Relaxed surfaces of SbBi (Pmma)

Miller indices refer to the conventional cell with roughly a = 4.4 Å, b = 6.4 Å, c = 4.7 Å. A slab's termination, or an adsorbate's site, needn't be the most stable one. Unless it was free, the lattice is the bulk crystal's, which may come from another functional.

A (011) slab (8 Bi and 8 Sb atoms), relaxed in r2SCAN+D4:
16
Lattice="4.364 0 0 0 7.9828 0 0 0 27.6816" pbc="T T F"
Bi 1.091 0.451 7.089
Sb 3.273 4.62 7.226
Bi 3.273 1.896 8.674
Sb 1.091 5.876 8.715
Bi 1.091 3.326 11.088
Sb 3.273 7.409 11.151
Sb 1.091 0.693 12.622
Bi 3.273 4.744 12.667
Bi 1.091 6.2 15.014
Sb 3.273 2.269 15.06
Sb 1.091 3.535 16.531
Bi 3.273 7.618 16.594
Bi 1.091 1.065 19.007
Sb 3.273 5.068 18.967
Sb 1.091 6.324 20.456
Bi 3.273 2.511 20.592

A (010) slab (6 Bi and 6 Sb atoms), relaxed in r2SCAN+D4 with the first 4 atoms held:
12
Lattice="4.364 0 0 0 4.8623 0 0 0 30.2879" pbc="T T F"
Bi 3.273 1.389 13.561
Bi 1.091 3.473 13.561
Sb 3.273 0.951 16.727
Sb 1.091 3.912 16.727
Bi 3.273 1.406 7.303
Bi 1.091 3.456 7.303
Sb 3.273 0.968 10.3
Sb 1.091 3.894 10.3
Bi 3.273 1.38 19.996
Bi 1.091 3.482 19.996
Sb 3.273 0.936 22.994
Sb 1.091 3.926 22.994

A (021) slab (12 Bi and 12 Sb atoms), relaxed in r2SCAN+D4 with the first 10 atoms held:
24
Lattice="4.364 0 0 0 11.604 0 0 0 30.138" pbc="T T F"
Bi 3.273 1.184 12.296
Sb 3.273 7.353 12.536
Sb 1.091 8.946 13.573
Bi 1.091 3.512 13.812
Bi 3.273 5.258 14.949
Sb 3.273 11.428 15.189
Sb 1.091 1.417 16.226
Bi 1.091 7.587 16.465
Bi 3.273 9.333 17.602
Sb 3.273 3.899 17.842
Sb 3.273 10.614 7.271
Sb 1.091 0.595 8.265
Bi 1.091 6.715 8.419
Bi 3.273 8.512 9.505
Sb 3.273 3.207 9.921
Sb 1.091 4.893 10.828
Bi 1.091 11.038 11.088
Sb 1.091 5.506 18.95
Bi 1.091 0.081 19.226
Bi 3.273 1.934 20.22
Sb 3.273 8.092 20.549
Sb 1.091 9.695 21.577
Bi 1.091 4.401 21.815
Bi 3.273 6.178 22.865

A (012) slab (28 Bi and 28 Sb atoms), relaxed in r2SCAN+D4 with the first 24 atoms held:
56
Lattice="8.7279 0 0 0 13.5638 0 0 0 29.8523" pbc="T T F"
Sb 3.273 1.402 11.769
Sb 7.637 1.402 11.769
Bi 3.273 11.854 12.494
Bi 7.637 11.854 12.494
Bi 1.091 5.196 12.819
Bi 5.455 5.196 12.819
Sb 1.091 2.084 13.544
Sb 5.455 2.084 13.544
Sb 3.273 9.056 14.039
Sb 7.637 9.056 14.039
Bi 3.273 5.943 14.764
Bi 7.637 5.943 14.764
Bi 1.091 12.85 15.088
Bi 5.455 12.85 15.088
Sb 1.091 9.737 15.814
Sb 5.455 9.737 15.814
Sb 3.273 3.145 16.308
Sb 7.637 3.145 16.308
Bi 3.273 0.033 17.034
Bi 7.637 0.033 17.034
Bi 1.091 6.939 17.358
Bi 5.455 6.939 17.358
Sb 1.091 3.827 18.083
Sb 5.455 3.827 18.083
Sb 3.355 0.193 7.307
Sb 7.542 0.191 7.304
Bi 3.902 10.898 7.631
Bi 6.992 10.897 7.634
Bi 1.084 3.535 8.186
Bi 5.454 3.764 8.174
Sb 1.084 0.676 9.089
Sb 5.45 0.986 9.13
Sb 3.248 7.396 9.411
Sb 7.665 7.392 9.414
Bi 3.237 4.437 10.131
Bi 7.667 4.434 10.142
Bi 5.457 10.916 10.417
Bi 1.092 11.099 10.519
Sb 5.455 7.979 11.197
Sb 1.095 8.11 11.221
Sb 3.269 10.683 18.631
Sb 7.637 10.814 18.656
Bi 3.272 7.694 19.333
Bi 7.635 7.877 19.435
Bi 1.127 0.792 19.722
Bi 5.425 0.795 19.711
Sb 1.116 11.397 20.441
Sb 5.427 11.401 20.438
Sb 7.642 4.243 20.722
Sb 3.28 4.553 20.764
Bi 7.637 1.466 21.678
Bi 3.279 1.694 21.667
Bi 0.462 7.895 22.222
Bi 6.1 7.896 22.219
Sb 1.009 5.036 22.545
Sb 5.55 5.038 22.548

A (021) slab (24 Bi and 24 Sb atoms), relaxed in r2SCAN+D4:
48
Lattice="4.364 0 0 0 23.208 0 0 0 31.4146" pbc="T T F"
Sb 3.273 21.915 7.207
Sb 1.091 0.363 8.093
Bi 1.091 18.204 8.44
Bi 1.091 6.662 8.528
Bi 3.273 8.456 9.581
Bi 3.273 19.984 9.564
Sb 3.273 3.257 9.726
Sb 3.273 14.785 9.809
Sb 1.091 4.814 10.84
Sb 1.091 16.413 10.827
Bi 1.091 10.988 11.022
Bi 1.091 22.67 10.965
Bi 3.273 1.322 11.993
Bi 3.273 12.808 12.107
Sb 3.273 7.377 12.439
Sb 3.273 18.792 12.61
Sb 1.091 9.091 13.393
Sb 1.091 20.464 13.467
Bi 1.091 3.48 13.937
Bi 1.091 14.941 13.953
Bi 3.273 5.304 14.977
Bi 3.273 16.751 15.035
Sb 3.273 11.396 15.219
Sb 3.273 23.049 15.162
Sb 1.091 1.449 16.195
Sb 1.091 13.005 16.252
Bi 1.091 7.541 16.437
Bi 1.091 19.302 16.38
Bi 3.273 9.366 17.477
Bi 3.273 21.112 17.462
Sb 3.273 15.589 17.948
Sb 3.273 3.754 18.022
Sb 1.091 17.261 18.804
Sb 1.091 5.469 18.976
Bi 1.091 0.037 19.308
Bi 1.091 11.524 19.422
Bi 3.273 1.857 20.393
Bi 3.273 13.383 20.449
Sb 3.273 8.032 20.574
Sb 3.273 19.64 20.587
Sb 1.091 21.268 21.606
Sb 1.091 9.588 21.688
Bi 1.091 4.389 21.834
Bi 1.091 16.069 21.851
Bi 3.273 6.183 22.887
Bi 3.273 17.849 22.975
Sb 3.273 12.482 23.322
Sb 1.091 14.138 24.207
